Relaxed point defects in CdCuAgSiTe4 (I-4)

Each is one defect in a periodic cell, named by the atoms that it adds and removes. Nearby atoms may have rearranged, and its site needn't be the most stable one. Unless it was free, the lattice is the bulk crystal's, which may come from another functional.

Te in place of one Ag atom (Ag5Cd6Cu6Si6Te25, charge +1), loosely relaxed in r2SCAN+rVV10:
48
Lattice="-9.4126 3.1375 -5.9337 -3.1375 9.4126 5.9337 3.1375 9.4126 -5.9337" pbc="T T T"
Te -6.777 15.148 -9.165
Ag -6.258 9.326 -8.911
Si -3.026 12.436 -8.87
Te -4.716 11.159 -7.48
Te -7.811 7.609 -7.377
Te -8.135 13.678 -7.257
Cd -3.134 9.398 -5.968
Cu -6.202 12.558 -5.972
Cu -6.202 6.317 -5.892
Cd 3.085 9.41 -5.884
Cu -0.052 12.533 -5.92
Cd -9.297 9.417 -5.85
Te -7.415 4.548 -4.495
Te -4.902 14.177 -4.508
Te -7.531 17.315 -4.479
Te 1.342 7.769 -4.413
Te -4.856 7.876 -4.391
Te -1.355 10.941 -4.425
Te -7.538 11.05 -4.41
Ag -3.1 12.636 -3.06
Si -0.155 9.229 -2.998
Si -6.254 15.698 -2.991
Ag -3.2 6.201 -2.918
Si -6.133 9.523 -2.936
Ag -9.37 12.574 -2.944
Te -7.808 8.151 -1.72
Te -10.973 10.82 -1.469
Te -4.557 10.882 -1.501
Te -7.81 14.359 -1.489
Te -1.604 14.377 -1.519
Te -4.684 17.047 -1.514
Te -1.565 1.813 -1.446
Te -4.755 4.473 -1.43
Te -1.643 7.941 -1.41
Cd -6.357 6.412 -0.112
Cu -9.303 9.425 -0.107
Cu -3.116 9.455 0.027
Cd -6.211 12.58 0.001
Cu -3.181 15.676 0.003
Cd -0.066 12.726 0.122
Te -1.964 4.858 1.462
Te -4.538 7.914 1.468
Te -7.963 10.929 1.457
Te -1.762 11 1.542
Te -4.483 14.142 1.562
Si -3.208 6.423 3.025
Ag -6.24 9.444 3.011
Si -3.134 12.558 3.008

Te in place of one Cu atom (Ag6Cd6Cu5Si6Te25, charge +3), loosely relaxed in r2SCAN+rVV10:
48
Lattice="-9.4126 3.1375 -5.9337 -3.1375 9.4126 5.9337 3.1375 9.4126 -5.9337" pbc="T T T"
Ag -6.363 9.277 -9.052
Te -4.566 10.958 -7.728
Te -7.994 14.195 -7.735
Te -7.829 7.61 -7.449
Cu -6.305 6.297 -5.923
Te -6.365 12.535 -5.934
Cd -3.114 9.348 -5.845
Te -7.629 4.695 -4.481
Te 1.343 7.834 -4.483
Te -1.359 11.005 -4.492
Te -7.563 17.24 -4.494
Te -4.924 7.801 -4.422
Te -4.718 14.226 -4.171
Te -7.889 10.773 -4.139
Si -6.193 3.195 -3.07
Ag -9.273 6.411 -3.108
Si -0.069 9.357 -3.07
Ag -3.112 6.266 -2.949
Si -6.192 9.331 -2.877
Si -6.34 15.748 -2.865
Ag -2.995 12.438 -2.844
Ag -9.53 12.661 -2.826
Te -1.578 1.792 -1.515
Te -4.693 4.483 -1.501
Te -1.588 8.098 -1.501
Te -10.993 10.751 -1.46
Te -4.687 10.77 -1.462
Te -1.594 14.366 -1.482
Te -4.677 17.071 -1.501
Te -7.853 8.058 -1.446
Te -7.861 14.343 -1.437
Cd -0.092 6.194 -0.141
Cd -6.191 6.316 -0.054
Cu -3.137 3.132 -0.039
Cu -3.154 9.402 0.016
Cu -9.386 9.46 0.006
Cd -6.241 12.569 0.021
Cu -3.184 15.688 0.006
Cd -0.098 12.62 0.105
Te -1.822 4.692 1.475
Te -4.476 7.857 1.522
Te -8.013 10.97 1.487
Te -1.808 10.958 1.5
Te -4.484 14.133 1.518
Si -3.133 6.274 2.971
Ag -6.245 9.422 2.971
Si -3.149 12.544 2.956
Cd -3.166 9.426 5.894

Te in place of one Cu atom (Ag6Cd6Cu5Si6Te25, charge +1), loosely relaxed in r2SCAN+rVV10:
48
Lattice="-9.4126 3.1375 -5.9337 -3.1375 9.4126 5.9337 3.1375 9.4126 -5.9337" pbc="T T T"
Ag -6.101 9.521 -8.864
Te -7.986 14.252 -7.845
Te -7.745 7.679 -7.511
Te -4.694 11.465 -7.495
Cd -3.31 9.498 -6.125
Cu -6.263 6.328 -5.968
Cd -9.376 9.331 -5.984
Cd -3.005 15.463 -5.956
Cu -6.261 18.764 -5.966
Cd 3.086 9.44 -5.915
Te -7.201 12.82 -5.36
Te -7.527 4.661 -4.553
Te -1.396 10.912 -4.607
Te -4.845 7.809 -4.473
Te -7.62 17.238 -4.462
Te 1.372 7.811 -4.43
Te -4.876 14.053 -4.256
Te -8.069 10.558 -3.752
Ag -9.145 6.399 -3.172
Si -6.157 3.087 -3.101
Si -0.048 9.402 -3.091
Ag -3.016 6.336 -2.975
Si 0.009 15.642 -2.992
Ag -2.964 12.385 -2.921
Si -6.286 15.741 -2.92
Si -6.163 9.197 -2.846
Ag -9.699 12.788 -2.649
Te -1.533 1.793 -1.554
Te -4.578 4.455 -1.636
Te -1.666 14.379 -1.551
Te -1.486 8.088 -1.461
Te -4.629 10.695 -1.5
Te -4.715 17.134 -1.516
Te -11.067 10.701 -1.405
Te -7.787 14.354 -1.439
Te -7.751 7.889 -1.34
Cu -3.132 3.1 -0.062
Cu -3.111 9.357 0.035
Cd -6.181 12.52 -0.038
Cd -0.082 12.63 -0.031
Cu -3.174 15.773 -0.029
Te -1.795 4.656 1.449
Te -7.977 10.923 1.377
Te -4.479 7.775 1.471
Te -1.795 11.006 1.468
Te -4.455 14.147 1.457
Ag -6.219 9.412 2.909
Si -3.109 12.596 2.936

Te in place of one Cu atom (Ag6Cd6Cu5Si6Te25, charge +2, atomic moments summing to 0.7 μB), loosely relaxed in r2SCAN+rVV10:
48
Lattice="-9.4126 3.1375 -5.9337 -3.1375 9.4126 5.9337 3.1375 9.4126 -5.9337" pbc="T T T"
Ag -6.109 9.531 -8.853
Te -7.966 14.233 -7.802
Te -7.723 7.637 -7.521
Te -4.769 11.458 -7.412
Cd -3.328 9.504 -6.071
Cu -6.261 6.317 -5.928
Cu -6.307 18.804 -5.943
Te -7.242 12.965 -5.288
Te -1.383 10.917 -4.574
Te -7.56 4.659 -4.533
Te -4.828 7.782 -4.43
Te 1.395 7.8 -4.444
Te -7.626 17.243 -4.442
Te -4.838 14.107 -4.232
Te -7.997 10.425 -3.999
Ag -9.148 6.409 -3.151
Si -0.024 9.377 -3.098
Si -6.232 3.104 -3.034
Ag -2.997 6.275 -2.981
Ag -2.959 12.409 -2.907
Ag -9.404 12.658 -2.919
Si -6.278 15.767 -2.875
Si -6.126 9.201 -2.822
Te -1.53 1.785 -1.55
Te -4.606 4.455 -1.615
Te -1.66 14.436 -1.563
Te -1.518 8.096 -1.492
Te -10.993 10.756 -1.497
Te -4.662 10.76 -1.471
Te -4.713 17.16 -1.476
Te -7.799 14.356 -1.423
Te -7.782 7.96 -1.347
Cd -0.102 6.069 -0.204
Cu -3.149 3.081 -0.071
Cd -6.151 6.11 -0.041
Cu -3.12 9.392 0
Cd -0.119 12.675 -0.03
Cu -3.19 15.77 -0.008
Cd -6.255 12.524 0.051
Te -1.821 4.612 1.475
Te -4.474 7.808 1.453
Te -8.042 10.918 1.465
Te -1.762 10.963 1.464
Te -4.421 14.101 1.463
Si -3.114 6.265 2.919
Ag -6.212 9.403 2.927
Si -3.08 12.548 2.941
Cd -3.16 9.412 5.909

Te in place of one Cd atom (Ag6Cd5Cu6Si6Te25, charge +1, atomic moments summing to 0.7 μB), relaxed in r2SCAN+rVV10:
48
Lattice="-9.4126 3.1375 -5.9337 -3.1375 9.4126 5.9337 3.1375 9.4126 -5.9337" pbc="T T T"
Ag -6.155 9.406 -8.835
Te -7.811 7.65 -7.437
Te -4.677 11.242 -7.409
Te -7.814 13.935 -7.409
Cu -6.348 6.211 -5.896
Cd -9.397 9.421 -5.935
Cd -3.171 9.394 -5.923
Cu -6.256 12.581 -5.917
Cd -9.406 15.679 -5.888
Cd -3.136 15.717 -5.875
Cu -6.154 18.756 -5.876
Cu -0.158 12.686 -5.841
Te -7.695 4.552 -4.554
Te -4.968 7.809 -4.452
Te -7.606 10.996 -4.445
Te -1.373 10.977 -4.421
Te -4.895 14.112 -4.397
Te -7.59 17.246 -4.421
Te 1.277 7.713 -4.282
Si -6.272 3.162 -3.001
Ag -9.315 6.173 -3.026
Ag -3.126 6.324 -2.987
Si -6.271 9.407 -2.976
Ag -9.345 12.593 -2.974
Si -0.003 9.464 -2.92
Ag -3.103 12.583 -2.911
Si -6.245 15.685 -2.948
Te -1.793 2.101 -1.608
Te -4.731 4.581 -1.532
Te -7.842 8.01 -1.534
Te -1.571 8.07 -1.491
Te -10.769 10.651 -1.529
Te -4.682 10.745 -1.506
Te -7.829 14.365 -1.472
Te -1.529 14.365 -1.453
Te -4.684 17.081 -1.502
Te -0.5 18.481 -0.566
Cu -3.134 9.419 0.015
Cd -6.28 12.517 -0.038
Cu -3.176 15.699 -0.003
Te -4.525 14.147 1.449
Te -1.724 4.656 1.501
Te -4.404 7.823 1.526
Te -8.016 10.969 1.528
Te -1.799 10.979 1.541
Si -3.124 12.64 2.921
Si -3.054 6.215 2.968
Ag -6.189 9.397 2.983

Te in place of one Si atom (Ag6Cd6Cu6Si5Te25, charge +2), relaxed in r2SCAN+rVV10:
48
Lattice="-9.4126 3.1375 -5.9337 -3.1375 9.4126 5.9337 3.1375 9.4126 -5.9337" pbc="T T T"
Ag -6.281 9.395 -8.925
Te -4.705 11.158 -7.482
Te -7.834 13.912 -7.509
Te -7.843 7.675 -7.413
Cu -6.342 12.473 -6.057
Cd 3.108 9.422 -5.943
Cu -6.386 6.35 -5.831
Cd -3.203 9.474 -5.819
Te -4.788 13.924 -4.742
Te -7.734 17.372 -4.642
Te -1.31 11.017 -4.463
Te -7.633 4.662 -4.413
Te 1.361 7.841 -4.419
Te -4.939 7.851 -4.369
Te -7.647 11.028 -4.411
Si -6.23 3.104 -2.976
Ag -9.4 6.3 -2.987
Ag -3.097 6.289 -2.956
Si -0.032 9.409 -2.984
Si -6.276 9.467 -2.96
Ag -3.149 12.515 -3.033
Te -6.267 15.611 -2.967
Si -0.042 15.648 -3.004
Ag -9.429 12.524 -2.883
Te -1.549 1.805 -1.504
Te -4.651 4.472 -1.533
Te -7.846 8.078 -1.541
Te -1.594 8.092 -1.488
Te -11.05 10.746 -1.507
Te -4.689 10.806 -1.49
Te -1.639 14.315 -1.543
Te -4.562 17.197 -1.279
Te -8.064 14.2 -1.195
Cd -6.196 6.332 -0.106
Cu -9.409 9.451 -0.088
Cd -0.079 12.485 -0.101
Cu -3.097 3.161 -0.017
Cd -0.012 6.327 0.014
Cu -3.147 9.449 0.014
Cu -3.103 15.671 0.045
Cd -6.231 12.489 0.117
Te -1.777 4.714 1.484
Te -4.488 7.861 1.486
Te -8.063 10.894 1.526
Te -1.751 10.946 1.533
Te -4.453 14.12 1.539
Ag -6.215 9.406 3
Si -3.088 12.546 2.977

Te in place of one Si atom (Ag6Cd6Cu6Si5Te25, charge +1, atomic moments summing to 0.7 μB), relaxed in r2SCAN+rVV10:
48
Lattice="-9.4126 3.1375 -5.9337 -3.1375 9.4126 5.9337 3.1375 9.4126 -5.9337" pbc="T T T"
Ag -6.293 9.377 -8.914
Te -4.69 11.13 -7.488
Te -7.844 13.902 -7.47
Te -7.838 7.66 -7.396
Cu -6.309 12.459 -6.06
Cd 3.119 9.418 -5.933
Cu -6.387 6.319 -5.813
Cd -3.178 9.466 -5.828
Te -4.753 13.914 -4.74
Te -7.781 17.406 -4.678
Te -7.67 4.674 -4.372
Te -4.938 7.849 -4.388
Te 1.371 7.847 -4.402
Te -7.631 11.02 -4.426
Te -1.305 11.013 -4.444
Si -6.247 3.108 -2.974
Ag -9.434 6.311 -2.954
Ag -3.093 6.294 -2.969
Si -0.021 9.41 -2.974
Si -6.274 9.456 -2.964
Ag -3.141 12.51 -3.02
Te -6.283 15.624 -2.976
Si -0.041 15.67 -3.003
Ag -9.419 12.54 -2.929
Te -1.646 14.337 -1.557
Te -1.541 1.802 -1.501
Te -4.644 4.466 -1.548
Te -7.844 8.082 -1.528
Te -1.592 8.089 -1.488
Te -11.039 10.777 -1.537
Te -4.692 10.799 -1.495
Te -4.542 17.205 -1.274
Te -8.061 14.159 -1.185
Cd -6.193 6.315 -0.116
Cu -9.415 9.471 -0.1
Cd -0.091 12.512 -0.109
Cu -3.102 3.152 -0.018
Cd -0.014 6.318 0.015
Cu -3.149 9.449 0.013
Cd -6.236 12.475 0.123
Cu -3.088 15.674 0.061
Te -1.788 4.716 1.488
Te -4.498 7.862 1.478
Te -8.076 10.897 1.53
Te -1.76 10.967 1.516
Te -4.451 14.114 1.529
Ag -6.217 9.419 2.997
Si -3.092 12.551 2.981

Ag in place of one Te atom (Ag7Cd6Cu6Si6Te23, charge +1), relaxed in r2SCAN+rVV10:
48
Lattice="-9.4126 3.1375 -5.9337 -3.1375 9.4126 5.9337 3.1375 9.4126 -5.9337" pbc="T T T"
Ag -6.218 9.471 -8.884
Te -7.825 7.672 -7.454
Te -7.83 13.981 -7.457
Te -4.585 11.189 -7.4
Cu -6.46 12.28 -6.19
Cu -6.293 18.797 -5.96
Cu -6.313 6.311 -5.932
Cd -3.08 9.344 -5.878
Cd -9.394 9.471 -5.946
Cd -3.283 15.46 -5.73
Te -1.29 10.993 -4.484
Te -7.621 4.723 -4.432
Te -4.926 7.83 -4.423
Te 1.365 7.842 -4.434
Te -7.624 11.044 -4.353
Ag -5.162 13.823 -4.405
Te -7.607 17.249 -4.433
Si -6.201 15.613 -3.062
Si -6.226 3.176 -2.987
Ag -9.348 6.361 -2.966
Si 0.02 9.417 -2.954
Ag -3.018 12.518 -2.975
Ag -3.134 6.275 -2.932
Si -6.243 9.413 -2.942
Ag -9.445 12.631 -2.905
Te -4.707 17.031 -1.562
Te -1.559 1.781 -1.524
Te -1.586 8.107 -1.489
Te -10.972 10.773 -1.51
Te -4.701 10.879 -1.541
Te -7.835 14.399 -1.513
Te -1.601 14.382 -1.54
Te -4.703 4.515 -1.442
Te -7.771 8.037 -1.411
Cu -3.069 3.163 -0.03
Cu -3.204 9.462 -0.022
Cd -12.54 12.556 -0.003
Cd -6.321 12.598 0.023
Cd -0.045 12.59 0.018
Cu -3.169 15.724 -0.015
Te -4.538 7.81 1.435
Te -1.749 4.737 1.489
Te -8.073 10.968 1.487
Te -1.81 10.983 1.494
Te -4.493 14.15 1.502
Si -3.133 6.308 2.929
Ag -6.255 9.405 2.946
Si -3.137 12.576 2.958

Ag in place of one Te atom (Ag7Cd6Cu6Si6Te23, charge -1), relaxed in r2SCAN+rVV10:
48
Lattice="-9.4126 3.1375 -5.9337 -3.1375 9.4126 5.9337 3.1375 9.4126 -5.9337" pbc="T T T"
Ag -6.257 9.232 -9.071
Te -4.624 11.028 -7.609
Te -7.935 7.765 -7.383
Te -7.763 13.949 -7.369
Cu -6.075 12.445 -6.108
Cd -3.068 9.404 -5.896
Cu -6.56 6.446 -5.698
Cd -3.796 13.896 -5.643
Te -1.178 10.987 -4.498
Te -7.515 17.11 -4.451
Te 1.401 7.833 -4.449
Te -4.988 7.98 -4.396
Te -7.576 11.178 -4.415
Te -7.718 4.712 -4.252
Ag -5.556 13.316 -3.688
Ag -2.936 12.593 -3.14
Si -6.177 3.099 -3.015
Ag -3.144 6.419 -2.964
Si 0.111 9.432 -2.945
Si -6.322 9.518 -2.883
Ag -9.422 12.701 -2.858
Ag -9.362 6.527 -2.762
Si -6.312 15.448 -2.822
Te -1.574 1.743 -1.556
Te -4.712 11.033 -1.573
Te -1.575 14.417 -1.575
Te -4.716 4.557 -1.512
Te -1.631 8.263 -1.49
Te -10.937 10.757 -1.518
Te -4.736 17.048 -1.521
Te -7.558 8.025 -1.291
Te -8.115 14.534 -1.223
Cu -3.039 3.237 -0.087
Cu -9.383 9.311 -0.078
Cd -0.078 6.484 0.002
Cd -12.48 12.575 -0.013
Cd -0.029 12.62 -0.004
Cd -6.407 12.694 0.013
Cu -3.168 15.735 -0.023
Cu -3.333 9.529 0.074
Te -4.632 7.627 1.22
Te -8.034 10.911 1.441
Te -1.717 4.77 1.513
Te -1.827 11.041 1.504
Te -4.52 14.192 1.521
Ag -6.179 9.274 2.848
Si -3.159 6.4 2.858
Si -3.17 12.61 2.984

Ag in place of one Te atom (Ag7Cd6Cu6Si6Te23, charge -3), relaxed in r2SCAN+rVV10:
48
Lattice="-9.4126 3.1375 -5.9337 -3.1375 9.4126 5.9337 3.1375 9.4126 -5.9337" pbc="T T T"
Ag -6.628 9.47 -9.033
Ag -6.2 15.845 -8.64
Te -4.623 11.01 -7.696
Te -7.938 7.671 -7.371
Te -7.309 14.052 -6.854
Cd -3.102 9.356 -6.008
Cu -6.106 12.012 -6.029
Cu -6.221 18.716 -5.954
Cd -9.27 15.769 -5.89
Cd -9.368 21.857 -5.897
Cu -6.438 6.326 -5.795
Cd -2.985 14.785 -5.335
Ag -5.496 14.124 -4.686
Te 1.17 7.921 -4.58
Te -1.505 11.033 -4.549
Te -4.989 7.924 -4.437
Te -7.715 4.703 -4.32
Te -7.629 10.997 -4.331
Te -7.72 17.442 -4.299
Ag -3.367 12.844 -3.424
Si -6.185 3.152 -3.002
Ag -3.044 6.489 -3.045
Si -6.386 15.6 -3.046
Ag -3.104 18.736 -2.998
Si 0.169 9.762 -2.94
Ag -9.43 12.674 -2.916
Si -6.284 9.419 -2.832
Te -4.562 4.566 -1.672
Te -4.62 10.955 -1.63
Te -1.541 14.225 -1.618
Te -4.745 16.97 -1.563
Te -1.545 1.722 -1.501
Te -1.508 8.207 -1.539
Te -10.898 10.718 -1.526
Te -7.984 14.446 -1.35
Te -7.54 7.949 -1.211
Cu -3.11 15.598 -0.157
Cu -3.169 3.128 -0.062
Cu -3.164 9.488 -0.058
Cd -6.293 12.614 -0.068
Cd -0.108 6.386 0.038
Te -4.492 7.744 1.373
Te -8.011 10.973 1.432
Te -1.747 4.628 1.541
Te -1.79 11.05 1.465
Te -4.477 14.154 1.471
Si -3.119 6.281 2.931
Si -3.174 12.562 2.968

Cu in place of one Te atom (Ag6Cd6Cu7Si6Te23, charge -1), relaxed in r2SCAN+rVV10:
48
Lattice="-9.4126 3.1375 -5.9337 -3.1375 9.4126 5.9337 3.1375 9.4126 -5.9337" pbc="T T T"
Ag -6.321 9.282 -9.023
Te -4.608 11.02 -7.588
Te -7.925 7.711 -7.354
Te -7.735 13.933 -7.332
Cu -5.906 12.536 -6.051
Cu -6.287 18.706 -6.008
Cd -3.033 9.423 -5.86
Cd -9.379 9.651 -5.864
Cu -6.49 6.402 -5.705
Cd -3.735 14.192 -5.735
Te 1.354 7.845 -4.455
Te -4.967 7.972 -4.389
Te -1.254 11.055 -4.388
Te -7.466 11.249 -4.398
Te -7.579 17.139 -4.423
Te -7.701 4.696 -4.261
Cu -5.568 13.782 -4.029
Ag -3.266 12.715 -3.243
Si -6.176 3.068 -3.026
Ag -3.131 6.423 -2.951
Si -6.294 9.523 -2.878
Si 0.097 9.454 -2.921
Ag -9.408 12.644 -2.87
Ag -9.396 6.497 -2.787
Si -6.335 15.472 -2.821
Te -1.616 14.334 -1.611
Te -1.583 1.699 -1.536
Te -4.671 4.503 -1.54
Te -1.589 8.222 -1.459
Te -10.967 10.727 -1.536
Te -4.666 10.973 -1.547
Te -4.746 17.02 -1.489
Te -7.599 8.021 -1.322
Te -8.066 14.459 -1.234
Cu -3.052 3.163 -0.045
Cd -12.475 12.543 -0.001
Cd -6.352 12.63 0.011
Cd -0.052 12.584 0.007
Cu -3.157 15.669 -0.027
Cu -3.327 9.467 0.079
Te -4.659 7.588 1.24
Te -8.04 10.883 1.426
Te -1.708 4.77 1.472
Te -1.837 10.994 1.528
Te -4.515 14.16 1.546
Si -3.185 6.335 2.86
Ag -6.205 9.246 2.863
Si -3.175 12.573 3.01

Cu in place of one Te atom (Ag6Cd6Cu7Si6Te23, charge -3), loosely relaxed in r2SCAN+rVV10:
48
Lattice="-9.4126 3.1375 -5.9337 -3.1375 9.4126 5.9337 3.1375 9.4126 -5.9337" pbc="T T T"
Ag -6.675 9.545 -8.981
Ag -6.28 15.687 -8.587
Te -4.668 11.073 -7.636
Te -7.922 7.645 -7.381
Te -7.251 13.997 -6.613
Cd -3.121 9.401 -5.957
Cu -0.018 12.53 -5.959
Cu -6.374 6.266 -5.864
Cd -9.44 9.532 -5.868
Cd -9.266 15.794 -5.949
Cd -9.38 21.859 -5.914
Cu -5.519 12.235 -5.626
Cd -3.202 14.744 -5.384
Te 1.141 7.947 -4.595
Cu -5.616 14.336 -4.593
Te -1.493 11.049 -4.469
Te -4.966 7.856 -4.426
Te -7.458 11.001 -4.393
Te -7.697 4.695 -4.35
Te -7.802 17.558 -4.333
Ag -3.697 12.7 -3.639
Si -6.357 15.793 -3.136
Si -6.198 3.122 -3.011
Ag -3.051 6.416 -2.994
Ag -9.344 12.639 -3.02
Si 0.196 9.754 -2.876
Si -6.289 9.356 -2.829
Te -1.588 14.188 -1.696
Te -4.627 4.536 -1.602
Te -10.92 10.767 -1.608
Te -4.625 10.869 -1.597
Te -1.56 1.723 -1.521
Te -1.497 8.164 -1.518
Te -7.894 14.464 -1.489
Te -4.746 17.039 -1.546
Te -7.638 7.931 -1.229
Cu -3.097 15.595 -0.195
Cu -9.412 9.371 -0.055
Cd -6.269 12.634 -0.113
Cu -3.178 9.407 -0.022
Te -4.561 7.644 1.342
Te -8 10.994 1.395
Te -1.793 11.035 1.44
Te -1.699 4.619 1.546
Te -4.468 14.158 1.46
Si -3.135 6.243 2.91
Ag -6.23 9.323 2.895
Si -3.167 12.546 2.949

Cu in place of one Te atom (Ag6Cd6Cu7Si6Te23, charge -2, atomic moments summing to 0.5 μB), relaxed in r2SCAN+rVV10:
48
Lattice="-9.4126 3.1375 -5.9337 -3.1375 9.4126 5.9337 3.1375 9.4126 -5.9337" pbc="T T T"
Ag -6.368 9.273 -9.033
Ag -6.274 15.88 -8.684
Te -4.641 11.037 -7.642
Te -7.952 7.734 -7.342
Te -7.639 13.92 -7.231
Cu -5.859 12.515 -6.024
Cu -6.258 18.709 -6.024
Cd -3.071 9.426 -5.935
Cd -9.381 15.727 -5.922
Cd -9.403 9.665 -5.815
Cu -6.505 6.413 -5.714
Cd -3.65 14.045 -5.634
Te 1.34 7.826 -4.477
Te -1.323 11.049 -4.46
Te -4.977 7.985 -4.402
Te -7.452 11.251 -4.382
Te -7.571 17.199 -4.388
Te -7.721 4.702 -4.288
Cu -5.569 13.751 -4.017
Ag -3.256 12.701 -3.219
Si -6.185 3.088 -3.045
Ag -3.124 6.463 -2.951
Si -6.3 9.52 -2.865
Si 0.109 9.512 -2.934
Ag -9.422 12.665 -2.879
Si -6.343 15.464 -2.877
Te -4.688 4.545 -1.571
Te -10.958 10.726 -1.551
Te -1.595 14.307 -1.577
Te -1.585 1.716 -1.534
Te -4.664 10.962 -1.527
Te -4.755 17 -1.512
Te -1.584 8.218 -1.45
Te -7.584 7.999 -1.326
Te -8.069 14.478 -1.245
Cu -3.09 3.185 -0.068
Cd -12.499 12.516 -0.003
Cd -6.349 12.646 -0.005
Cu -3.159 15.665 -0.042
Cu -3.309 9.449 0.08
Te -4.658 7.584 1.256
Te -8.028 10.897 1.42
Te -1.725 4.743 1.496
Te -1.834 11.023 1.508
Te -4.524 14.175 1.548
Si -3.197 6.32 2.874
Ag -6.204 9.247 2.872
Si -3.176 12.584 3.006

Cu in place of one Te atom (Ag6Cd6Cu7Si6Te23, charge -4, atomic moments summing to 0.5 μB), loosely relaxed in r2SCAN+rVV10:
48
Lattice="-9.4126 3.1375 -5.9337 -3.1375 9.4126 5.9337 3.1375 9.4126 -5.9337" pbc="T T T"
Ag -6.705 9.527 -8.949
Ag -6.276 15.725 -8.54
Te -4.653 11.068 -7.653
Te -7.966 7.65 -7.342
Te -7.263 13.973 -6.647
Cd -3.115 9.379 -5.971
Cd -9.252 15.791 -5.986
Cu 0.028 12.515 -5.93
Cu -6.261 18.707 -5.933
Cd -9.337 21.846 -5.905
Cu -6.383 6.29 -5.836
Cd -9.459 9.588 -5.84
Cu -5.452 12.238 -5.629
Cd -3.264 14.853 -5.426
Te 1.156 7.933 -4.612
Cu -5.628 14.346 -4.64
Te -1.495 11.044 -4.481
Te -7.472 11.075 -4.461
Te -4.975 7.894 -4.422
Te -7.694 4.71 -4.32
Te -7.842 17.529 -4.293
Ag -3.699 12.762 -3.666
Si -6.383 15.735 -3.141
Si -6.173 3.129 -3.006
Ag -3.095 6.405 -3.013
Ag -9.347 12.622 -3.039
Si 0.188 9.74 -2.896
Si -6.396 9.35 -2.817
Te -1.6 14.181 -1.715
Te -4.6 4.515 -1.57
Te -1.518 8.159 -1.559
Te -10.866 10.73 -1.57
Te -4.64 10.871 -1.647
Te -4.751 17.026 -1.59
Te -1.535 1.706 -1.517
Te -7.943 14.456 -1.463
Te -7.602 7.792 -1.052
Cd -6.26 12.625 -0.154
Cu -3.11 15.59 -0.214
Cu -3.161 9.454 -0.054
Te -4.494 7.693 1.333
Te -7.993 10.993 1.39
Te -1.775 11.052 1.438
Te -4.48 14.157 1.455
Te -1.675 4.63 1.57
Si -3.124 6.259 2.921
Ag -6.211 9.326 2.876
Si -3.163 12.552 2.943

Cu in place of one Si atom (Ag6Cd6Cu7Si5Te24, charge -3), relaxed in r2SCAN+rVV10:
48
Lattice="-9.4126 3.1375 -5.9337 -3.1375 9.4126 5.9337 3.1375 9.4126 -5.9337" pbc="T T T"
Cd -6.273 12.535 -11.84
Ag -6.184 9.336 -8.963
Si -3.128 12.488 -8.896
Ag -6.321 15.709 -8.784
Te -7.818 7.617 -7.419
Te -4.67 11.126 -7.43
Te -7.87 13.891 -7.336
Cd -3.003 9.34 -5.984
Cu -6.204 12.518 -5.959
Cu -6.396 18.882 -5.981
Cu -6.321 6.165 -5.906
Cd -9.392 9.417 -5.936
Cd -3.211 15.55 -5.907
Cd -9.387 15.856 -5.91
Te -4.957 7.848 -4.497
Te -7.578 17.257 -4.466
Te -7.616 10.999 -4.438
Te -1.337 10.999 -4.397
Te -4.965 14.092 -4.443
Te -7.681 4.69 -4.329
Te 1.4 7.838 -4.345
Ag -3.113 6.298 -3.057
Ag -3.215 12.549 -3.055
Si -6.277 9.398 -2.973
Si 0.027 9.437 -2.951
Cu -6.269 15.687 -2.958
Si -0.052 15.701 -2.985
Ag -9.365 12.639 -2.944
Ag -3.135 18.77 -2.866
Te -4.664 4.493 -1.564
Te -11.007 10.84 -1.602
Te -1.64 14.346 -1.554
Te -1.554 1.782 -1.502
Te -1.582 8.066 -1.508
Te -4.733 10.788 -1.487
Te -7.863 14.367 -1.492
Te -4.668 16.991 -1.494
Te -7.844 8.095 -1.448
Cu -3.145 3.14 -0.007
Cu -3.164 9.427 -0.004
Cd -6.407 12.601 -0.033
Cu -3.093 15.765 0.031
Te -4.526 7.829 1.443
Te -4.452 14.105 1.443
Te -1.787 4.71 1.505
Te -8.068 10.914 1.507
Te -1.774 11.013 1.453
Si -3.122 12.557 2.952

Cu in place of one Si atom (Ag6Cd6Cu7Si5Te24, charge -2, atomic moments summing to 0.8 μB), relaxed in r2SCAN+rVV10:
48
Lattice="-9.4126 3.1375 -5.9337 -3.1375 9.4126 5.9337 3.1375 9.4126 -5.9337" pbc="T T T"
Cd -6.269 12.544 -11.844
Ag -6.18 9.327 -8.947
Si -3.13 12.5 -8.891
Ag -6.321 15.707 -8.798
Te -7.809 7.611 -7.424
Te -4.668 11.121 -7.423
Te -7.867 13.885 -7.357
Cu -6.208 12.517 -5.962
Cu -6.381 18.867 -5.98
Cu -6.317 6.168 -5.903
Cd -3.011 9.344 -5.946
Cd -9.391 9.417 -5.938
Cd -3.201 15.58 -5.921
Cd -9.392 15.821 -5.915
Te -4.954 7.841 -4.489
Te -4.992 14.126 -4.467
Te -7.553 17.234 -4.48
Te 1.402 7.832 -4.363
Te -7.621 11.002 -4.436
Te -1.341 11.01 -4.395
Te -7.677 4.693 -4.335
Ag -3.119 6.288 -3.048
Si -6.273 9.405 -2.98
Si 0.016 9.425 -2.951
Ag -3.227 12.573 -3.044
Si -0.042 15.699 -2.994
Ag -9.382 12.626 -2.949
Cu -6.258 15.695 -2.918
Ag -3.125 18.783 -2.888
Te -11.006 10.825 -1.584
Te -1.551 1.782 -1.506
Te -4.67 4.493 -1.545
Te -7.844 8.097 -1.465
Te -1.59 8.061 -1.508
Te -4.737 10.803 -1.492
Te -1.636 14.349 -1.55
Te -7.87 14.352 -1.496
Te -4.652 17.024 -1.486
Cu -3.139 3.133 -0.011
Cu -3.168 9.436 -0.012
Cd -6.41 12.592 -0.014
Cu -3.095 15.751 0.03
Te -4.521 7.836 1.444
Te -4.461 14.105 1.445
Te -1.785 4.705 1.499
Te -8.075 10.916 1.516
Te -1.778 11.005 1.456
Si -3.124 12.558 2.951
